Relaxed point defects in MnCo2Al4 (R-3m)

Each is one defect in a periodic cell, named by the atoms that it adds and removes. Nearby atoms may have rearranged, and its site needn't be the most stable one. Unless it was free, the lattice is the bulk crystal's, which may come from another functional.

One Mn vacancy (Al56Co28Mn13, net moment 3.2 μB), relaxed in r2SCAN:
97
Lattice="8.1459 7.0545 0 2.0365 -10.5818 0 0 -2.3515 -12.8944" pbc="T T T"
Mn 6.138 -5.89 -12.893
Mn 2.032 -5.849 -12.893
Al 2.032 -10.69 -11.875
Al 8.242 -7.004 -11.874
Al 1.945 -3.47 -11.874
Al 4.073 -7.055 -11.817
Al 6.07 -3.519 -11.811
Al 4.099 0.03 -11.81
Al 8.158 -0.038 -11.81
Co 2.047 -8.265 -11.455
Co 6.135 -8.204 -11.454
Co 4.037 -4.695 -11.453
Co 8.087 -4.675 -11.419
Co 6.109 -1.176 -11.442
Co 2.091 -1.14 -11.419
Co 8.15 2.286 -11.418
Al 8.146 4.703 -10.401
Al 4.058 -9.408 -10.335
Al 2.042 -5.865 -10.334
Al 6.117 -5.891 -10.334
Al 4.054 -2.357 -10.332
Al 8.16 -2.367 -10.332
Al 6.115 1.195 -10.331
Al 2.036 -8.226 -9.016
Al 6.107 -8.232 -9.015
Al 4.076 -4.704 -9.014
Al 8.163 -4.719 -9.009
Al 2.016 -1.184 -9.009
Al 6.11 -1.176 -9.017
Al 8.15 2.375 -9.008
Co 4.074 -9.405 -7.903
Co 2.036 -5.879 -7.901
Co 6.109 -5.879 -7.901
Co 4.073 -2.353 -7.9
Co 8.146 -2.351 -7.902
Co 6.108 1.176 -7.899
Co 8.147 4.703 -7.893
Al 2.037 -10.578 -7.54
Al 4.073 -7.054 -7.538
Al 2.039 -3.529 -7.532
Al 6.112 -3.528 -7.538
Al 4.07 -0.002 -7.538
Al 8.145 0.002 -7.538
Al 6.108 3.526 -7.532
Mn 2.037 -8.23 -6.449
Mn 4.075 -4.704 -6.445
Mn 8.149 -4.702 -6.447
Mn 2.033 -1.177 -6.447
Mn 6.107 -1.175 -6.449
Mn 4.073 2.352 -6.447
Mn 8.146 2.351 -6.445
Al 4.075 -9.405 -5.362
Al 2.038 -5.881 -5.356
Al 6.112 -5.877 -5.357
Al 4.07 -2.351 -5.356
Al 8.143 -2.35 -5.362
Al 6.109 1.175 -5.357
Al 8.146 4.7 -5.354
Co 2.036 -10.582 -5.001
Co 4.074 -7.055 -4.995
Co 2.036 -3.528 -4.993
Co 6.109 -3.526 -4.995
Co 4.073 0 -4.993
Co 8.146 0 -4.993
Co 6.109 3.527 -4.991
Al 2.032 -8.254 -3.887
Al 4.073 -4.703 -3.877
Al 8.166 -4.695 -3.885
Al 2.019 -1.16 -3.885
Al 6.107 -1.175 -3.881
Al 8.147 2.347 -3.878
Al 4.075 2.353 -3.88
Al 4.067 -7.074 -2.563
Al 2.022 -3.512 -2.562
Al 6.129 -3.521 -2.563
Al 4.065 0.012 -2.56
Al 8.14 -0.014 -2.561
Al 6.124 3.529 -2.56
Al 2.036 -10.582 -2.494
Co 2.032 -8.165 -1.477
Co 4.073 -4.703 -1.452
Co 8.092 -4.739 -1.476
Co 2.095 -1.204 -1.476
Co 6.145 -1.184 -1.441
Co 4.047 2.325 -1.441
Co 8.136 2.387 -1.44
Al 6.083 -5.908 -1.085
Al 2.024 -5.841 -1.085
Al 4.112 -2.359 -1.084
Al 6.109 1.176 -1.077
Al 8.238 -2.409 -1.02
Al 1.94 1.125 -1.021
Al 8.15 4.811 -1.02
Mn 4.05 -7.073 0.001
Mn 4.045 0.012 -0.001
Mn 8.15 -0.03 -0.002
Mn 6.133 3.546 -0.001

One Co vacancy (Al56Co27Mn14, net moment 1 μB), relaxed in r2SCAN:
97
Lattice="8.1459 7.0545 0 2.0365 -10.5818 0 0 -2.3515 -12.8944" pbc="T T T"
Al 2.037 -10.581 -11.805
Al 4.073 -7.055 -11.833
Al 8.145 -7.055 -11.812
Al 2.038 -3.527 -11.812
Al 6.124 -3.535 -11.798
Al 4.06 -0.008 -11.805
Al 8.145 0.015 -11.811
Co 2.035 -8.231 -11.439
Co 6.111 -8.231 -11.439
Co 4.073 -4.702 -11.44
Co 8.159 -4.712 -11.411
Co 2.023 -1.183 -11.411
Co 6.109 -1.176 -11.447
Co 8.147 2.367 -11.414
Al 4.078 -9.369 -10.341
Al 2.065 -5.901 -10.343
Al 6.076 -5.895 -10.341
Al 4.094 -2.365 -10.343
Al 8.147 -2.323 -10.343
Al 6.087 1.162 -10.345
Al 8.146 4.702 -10.349
Al 2.037 -8.251 -9.001
Al 6.129 -8.22 -9.001
Al 4.054 -4.693 -9.002
Al 8.027 -4.641 -9.024
Al 6.109 -1.175 -9.006
Al 2.149 -1.103 -9.023
Al 8.152 2.217 -9.025
Co 4.057 -9.434 -7.898
Co 2.02 -5.851 -7.899
Co 6.142 -5.878 -7.898
Co 8.153 -2.404 -7.903
Co 4.023 -2.331 -7.903
Co 6.152 1.209 -7.904
Al 2.035 -10.673 -7.514
Al 4.073 -7.054 -7.543
Al 1.957 -3.48 -7.515
Al 6.055 -3.506 -7.523
Al 8.155 -0.057 -7.523
Al 4.119 0.036 -7.522
Al 6.19 3.572 -7.514
Mn 2.052 -8.244 -6.445
Mn 6.113 -8.21 -6.444
Mn 4.053 -4.71 -6.445
Mn 8.066 -4.661 -6.431
Mn 6.11 -1.176 -6.432
Mn 2.112 -1.127 -6.431
Mn 8.15 2.262 -6.431
Al 8.145 4.703 -5.463
Al 4.083 -9.398 -5.335
Al 2.039 -5.892 -5.338
Al 6.097 -5.874 -5.337
Al 4.075 -2.357 -5.345
Al 8.15 -2.347 -5.343
Al 6.104 1.176 -5.346
Co 2.043 -10.606 -5.035
Co 4.073 -7.056 -4.995
Co 2.012 -3.522 -5.039
Co 6.102 -3.521 -4.99
Co 4.082 0.003 -4.988
Co 8.144 -0.01 -4.988
Co 6.126 3.544 -5.037
Al 2.037 -8.234 -3.879
Al 4.069 -4.701 -3.88
Al 8.162 -4.711 -3.889
Al 2.021 -1.189 -3.889
Al 6.108 -1.175 -3.869
Al 4.079 2.354 -3.879
Al 8.143 2.368 -3.888
Al 2.038 -10.582 -2.573
Al 4.075 -7.057 -2.563
Al 2.033 -3.529 -2.573
Al 6.115 -3.53 -2.564
Al 4.062 0 -2.563
Al 8.149 0.002 -2.563
Al 6.112 3.532 -2.571
Co 4.071 -4.703 -1.457
Co 8.148 -4.702 -1.456
Co 2.033 -1.178 -1.456
Co 8.146 2.352 -1.456
Co 2.039 -8.234 -1.448
Co 6.108 -1.175 -1.44
Co 4.076 2.354 -1.448
Al 2.038 -5.879 -1.092
Al 6.108 -5.875 -1.092
Al 4.07 -2.354 -1.096
Al 8.146 -2.35 -1.074
Al 2.042 1.173 -1.071
Al 6.11 1.178 -1.1
Al 8.143 4.7 -1.078
Mn 2.037 -10.582 -0.021
Mn 4.072 -7.056 -0.005
Mn 2.036 -3.526 -0.007
Mn 6.109 -3.525 -0.005
Mn 4.083 -0.006 -0.003
Mn 8.147 0.006 -0.003
Mn 6.101 3.525 -0.005

One Al vacancy (Al55Co28Mn14, net moment 4.4 μB), relaxed in r2SCAN:
97
Lattice="8.1459 7.0545 0 2.0365 -10.5818 0 0 -2.3515 -12.8944" pbc="T T T"
Mn 4 -9.47 -12.875
Mn 4.065 -2.358 -12.893
Mn 6.112 1.271 -12.88
Al 4.019 -7.099 -11.855
Al 8.137 0.035 -11.864
Al 6.174 -3.574 -11.84
Al 4.095 0.03 -11.841
Al 2.036 -3.513 -11.715
Al 1.854 -10.76 -11.626
Al 8.204 -6.8 -11.629
Co 1.992 -8.319 -11.45
Co 6.166 -8.155 -11.455
Co 2.027 -1.13 -11.479
Co 8.113 2.369 -11.475
Co 4.081 -4.714 -11.442
Co 6.119 -1.202 -11.432
Co 8.186 4.683 -10.353
Al 4.084 -9.405 -10.337
Al 2.024 -5.923 -10.343
Al 5.939 -5.926 -10.312
Al 4.105 -2.333 -10.342
Al 8.105 -2.193 -10.307
Al 6.119 1.183 -10.338
Al 8.215 -4.738 -9.087
Al 1.994 -1.199 -9.052
Al 8.151 2.404 -9.052
Al 2.061 -8.244 -9
Al 6.12 -8.245 -9.007
Al 4.014 -4.675 -9.005
Al 6.071 -1.144 -8.995
Co 8.142 4.707 -7.982
Co 4.072 -9.403 -7.909
Co 2.029 -5.881 -7.911
Co 6.116 -5.864 -7.937
Co 8.143 -2.363 -7.925
Co 4.065 -2.349 -7.912
Co 6.106 1.183 -7.907
Al 6.107 -3.525 -7.575
Al 8.142 -0.005 -7.564
Al 2.036 -10.577 -7.512
Al 4.081 -7.043 -7.543
Al 2.026 -3.526 -7.531
Al 4.064 0 -7.543
Al 6.101 3.533 -7.533
Mn 4.075 -4.696 -6.451
Mn 2.054 -1.169 -6.451
Mn 8.138 2.33 -6.458
Mn 2.035 -8.217 -6.442
Mn 6.102 -8.236 -6.449
Mn 8.122 -4.687 -6.45
Mn 6.11 -1.177 -6.448
Al 4.062 -9.407 -5.359
Al 2.037 -5.87 -5.358
Al 6.102 -5.885 -5.379
Al 4.079 -2.35 -5.358
Al 8.148 -2.348 -5.361
Al 6.106 1.177 -5.355
Al 8.141 4.709 -5.4
Co 2.027 -10.584 -4.975
Co 4.061 -7.058 -4.997
Co 2.034 -3.517 -5.02
Co 6.117 -3.533 -4.997
Co 4.071 0.001 -5.002
Co 8.15 0.003 -4.993
Co 6.108 3.536 -5.006
Al 2.027 -8.224 -3.859
Al 4.083 -4.704 -3.895
Al 8.144 -4.715 -3.867
Al 2.032 -1.168 -3.883
Al 6.117 -1.181 -3.883
Al 4.059 2.351 -3.893
Al 8.147 2.365 -3.899
Al 4.073 -7.045 -2.564
Al 2.05 -3.524 -2.588
Al 6.117 -3.52 -2.556
Al 4.101 -0.001 -2.57
Al 8.125 0.005 -2.554
Al 6.096 3.498 -2.565
Al 2.02 -10.572 -2.546
Co 4.061 -4.699 -1.478
Co 4.071 2.341 -1.472
Co 8.143 2.367 -1.485
Co 2.061 -1.19 -1.44
Co 6.137 -1.176 -1.422
Co 2.02 -8.236 -1.318
Co 8.13 -4.694 -1.314
Al 6.059 -5.914 -1.104
Al 2.034 -5.843 -1.112
Al 4.094 -2.352 -1.105
Al 2.058 1.159 -1.138
Al 6.109 1.202 -1.056
Al 8.16 4.696 -1.143
Al 8.133 -2.349 -0.971
Mn 6.055 -3.594 -0.004
Mn 2.038 -3.484 -0.014
Mn 0.081 -0.044 -0.01
Mn 8.17 0.063 -0.006
